Relaxed point defects in S5Te4 (C2)

Each is one defect in a periodic cell, named by the atoms that it adds and removes. Nearby atoms may have rearranged, and its site needn't be the most stable one. Unless it was free, the lattice is the bulk crystal's, which may come from another functional.

One interstitial H atom (HS40Te32, charge +1), loosely relaxed in r2SCAN+rVV10:
73
Lattice="-7.6566 -8.6702 -0.013 -7.6566 8.6702 -0.013 0.0835 0 -15.221" pbc="T T T"
S -7.654 -3.645 -15.212
S -11.399 -1.411 -15.214
S -3.706 -1.408 -15.22
S -11.393 2.96 -15.226
Te -6.33 3.699 -13.664
Te -2.691 1.588 -13.575
Te -6.48 -5.016 -13.534
Te -10.395 -2.807 -13.457
Te -2.681 -2.761 -13.459
Te -6.539 -0.603 -13.516
Te -14.19 -0.542 -13.526
Te -10.385 1.519 -13.491
H -8.92 3.099 -12.35
S -4.435 1.767 -11.861
S -8.199 -4.962 -11.763
S -4.468 -2.566 -11.787
S -12.143 -2.5 -11.764
S -0.634 -0.17 -11.81
S -12.108 1.775 -11.766
S -7.878 3.779 -11.783
S -8.217 -0.322 -11.747
Te -7.566 -7.281 -10.109
Te -7.572 -3.192 -10.087
Te -3.784 -0.955 -10.061
Te -11.298 3.387 -10.078
Te -3.743 3.391 -10.126
Te -11.347 -0.938 -10.045
Te -7.352 1.124 -9.974
Te -7.59 6.104 -9.8
S -3.104 1.809 -8.365
S -6.86 -4.682 -8.297
S -10.693 -2.567 -8.313
S -3.063 -2.535 -8.308
S -6.897 -0.609 -8.279
S -14.632 -0.531 -8.345
S -10.558 1.811 -8.348
S -6.917 4.341 -8.286
S -12.119 1.72 -6.988
S -4.672 1.793 -7.004
S -8.416 -4.72 -6.919
S -4.588 -2.619 -6.918
S -12.199 -2.48 -6.896
S -8.448 -0.473 -6.902
S -0.875 -0.38 -6.905
S -8.419 4.101 -6.893
Te -7.679 -7.498 -5.23
Te -7.717 -3.181 -5.153
Te -3.938 -1.032 -5.164
Te -7.732 1.125 -5.192
Te -11.546 3.322 -5.206
Te -3.998 3.354 -5.236
Te -11.456 -0.969 -5.127
Te -7.741 5.608 -5.086
S -6.95 -4.808 -3.457
S -14.585 -0.381 -3.476
S -3.231 1.752 -3.527
S -10.812 -2.653 -3.434
S -3.2 -2.631 -3.434
S -7.001 -0.432 -3.438
S -10.762 1.782 -3.447
S -7 3.945 -3.437
Te -8.721 -5.018 -1.761
Te -1.038 -0.583 -1.755
Te -4.915 1.556 -1.769
Te -12.56 -2.785 -1.721
Te -4.902 -2.817 -1.683
Te -8.749 -0.639 -1.72
Te -12.515 1.578 -1.741
Te -8.729 3.76 -1.716
S -7.654 -7.843 -0.058
S -3.808 2.984 -0.103
S -7.717 0.789 -0.02
S -7.651 5.144 -0.014

One interstitial H atom (HS40Te32, charge -1), loosely relaxed in r2SCAN+rVV10:
73
Lattice="-7.6566 -8.6702 -0.013 -7.6566 8.6702 -0.013 0.0835 0 -15.221" pbc="T T T"
S -7.594 -7.886 -15.218
S -7.481 0.779 -15.224
S -11.343 2.855 -15.226
Te -9.905 -2.883 -14.203
Te -2.755 1.567 -13.563
Te -6.278 -5.058 -13.468
Te -2.684 -2.804 -13.549
Te -14.17 -0.688 -13.545
Te -6.407 -0.582 -13.496
Te -10.296 1.408 -13.531
Te -6.537 3.718 -13.503
H -11.357 -2.695 -12.472
S -8.156 -4.646 -11.9
S -4.397 -2.567 -11.778
S -8.197 -0.499 -11.82
S -0.619 -0.405 -11.806
S -12.014 1.599 -11.783
S -4.442 1.755 -11.791
S -8.319 3.938 -11.8
S -12.443 -2.517 -11.609
Te -7.552 -7.463 -10.109
Te -7.477 -3.156 -10.081
Te -7.581 1.151 -10.085
Te -11.356 3.29 -10.105
Te -3.725 3.386 -10.086
Te -11.372 -1.03 -10.025
Te -3.697 -0.969 -10.047
Te -7.711 5.529 -10.036
S -6.831 -4.764 -8.313
S -10.702 -2.654 -8.32
S -3.066 -2.589 -8.29
S -14.53 -0.351 -8.34
S -6.855 -0.386 -8.312
S -10.661 1.791 -8.288
S -3.021 1.819 -8.324
S -6.971 3.903 -8.337
S -12.27 -2.642 -6.967
S -8.376 -4.754 -6.93
S -4.579 -2.539 -6.874
S -8.405 -0.469 -6.938
S -0.75 -0.354 -6.919
S -12.217 1.816 -6.912
S -4.559 1.821 -6.934
S -8.457 3.925 -6.899
Te -7.741 -7.435 -5.165
Te -11.614 -1.033 -5.246
Te -3.841 -0.92 -5.181
Te -7.774 1.117 -5.177
Te -3.875 3.382 -5.153
Te -7.69 5.49 -5.181
Te -7.695 -3.257 -5.1
Te -11.526 3.322 -5.117
S -10.869 -2.567 -3.492
S -2.993 -2.49 -3.522
S -14.673 -0.382 -3.462
S -7.041 3.813 -3.504
S -7.069 -4.869 -3.358
S -7.016 -0.475 -3.443
S -10.869 1.63 -3.429
S -3.096 1.853 -3.382
Te -12.697 -2.883 -1.85
Te -4.779 -2.969 -1.843
Te -4.924 1.49 -1.773
Te -8.771 3.636 -1.759
Te -1.1 -0.579 -1.705
Te -12.607 1.526 -1.704
Te -8.655 -0.704 -1.642
Te -8.764 -4.586 -1.434
S -11.708 -1.547 -0.126
S -3.862 -1.482 -0.089
S -7.706 5.058 -0.056
S -6.998 -3.545 -0.036
S -4.011 2.935 -0.027

One interstitial H atom (HS40Te32, atomic moments summing to 0.6 μB), relaxed in r2SCAN+rVV10:
73
Lattice="-7.6566 -8.6702 -0.013 -7.6566 8.6702 -0.013 0.0835 0 -15.221" pbc="T T T"
S -7.595 -7.921 -15.185
S -7.415 0.677 -15.214
S -11.455 3.021 -15.225
Te -9.862 -2.43 -14.636
Te -10.335 1.535 -13.588
Te -2.661 -2.793 -13.515
Te -14.243 -0.695 -13.466
Te -6.473 -0.698 -13.454
Te -2.705 1.531 -13.509
Te -6.515 3.666 -13.513
Te -6.412 -5.109 -13.4
H -11.054 -2.477 -12.445
S -8.286 -4.717 -11.857
S -4.375 -2.628 -11.767
S -8.309 -0.426 -11.826
S -11.984 1.639 -11.79
S -4.437 1.735 -11.769
S -8.28 3.891 -11.81
S -12.187 -2.553 -11.673
S -0.677 -0.38 -11.721
Te -7.55 -3.146 -10.116
Te -3.717 -0.989 -10.055
Te -7.596 1.134 -10.068
Te -11.303 3.3 -10.086
Te -7.613 5.515 -10.08
Te -7.535 -7.49 -10.022
Te -11.372 -1.011 -9.972
Te -3.723 3.332 -10.038
S -6.818 -4.69 -8.342
S -10.723 -2.64 -8.266
S -3.023 -2.578 -8.308
S -14.512 -0.445 -8.314
S -6.869 -0.442 -8.328
S -10.64 1.76 -8.286
S -3.039 1.754 -8.283
S -6.912 3.93 -8.329
S -8.422 -0.533 -6.962
S -8.353 -4.702 -6.949
S -12.27 -2.608 -6.895
S -4.54 -2.534 -6.897
S -0.734 -0.458 -6.892
S -12.207 1.792 -6.924
S -4.594 1.777 -6.907
S -8.428 3.979 -6.917
Te -7.735 -7.479 -5.198
Te -7.682 -3.161 -5.174
Te -11.59 -1.015 -5.165
Te -3.822 -0.938 -5.177
Te -7.815 1.081 -5.198
Te -3.897 3.348 -5.157
Te -11.527 3.373 -5.182
Te -7.682 5.453 -5.123
S -6.912 -4.829 -3.487
S -3.07 -2.538 -3.473
S -14.656 -0.355 -3.453
S -6.951 -0.392 -3.502
S -7.079 3.693 -3.484
S -10.914 -2.592 -3.412
S -10.892 1.748 -3.425
S -3.111 1.785 -3.422
Te -5.158 5.734 -1.877
Te -4.827 -2.803 -1.773
Te -8.568 -4.964 -1.702
Te -1.081 -0.596 -1.701
Te -4.883 1.502 -1.738
Te -12.644 1.677 -1.724
Te -8.784 3.615 -1.723
Te -8.739 -0.758 -1.583
S -12.007 -1.419 -0.17
S -7.257 -3.693 -0.019
S -3.852 -1.398 -0.008
S -3.863 2.917 -0.008
S -7.675 5.031 -0.04
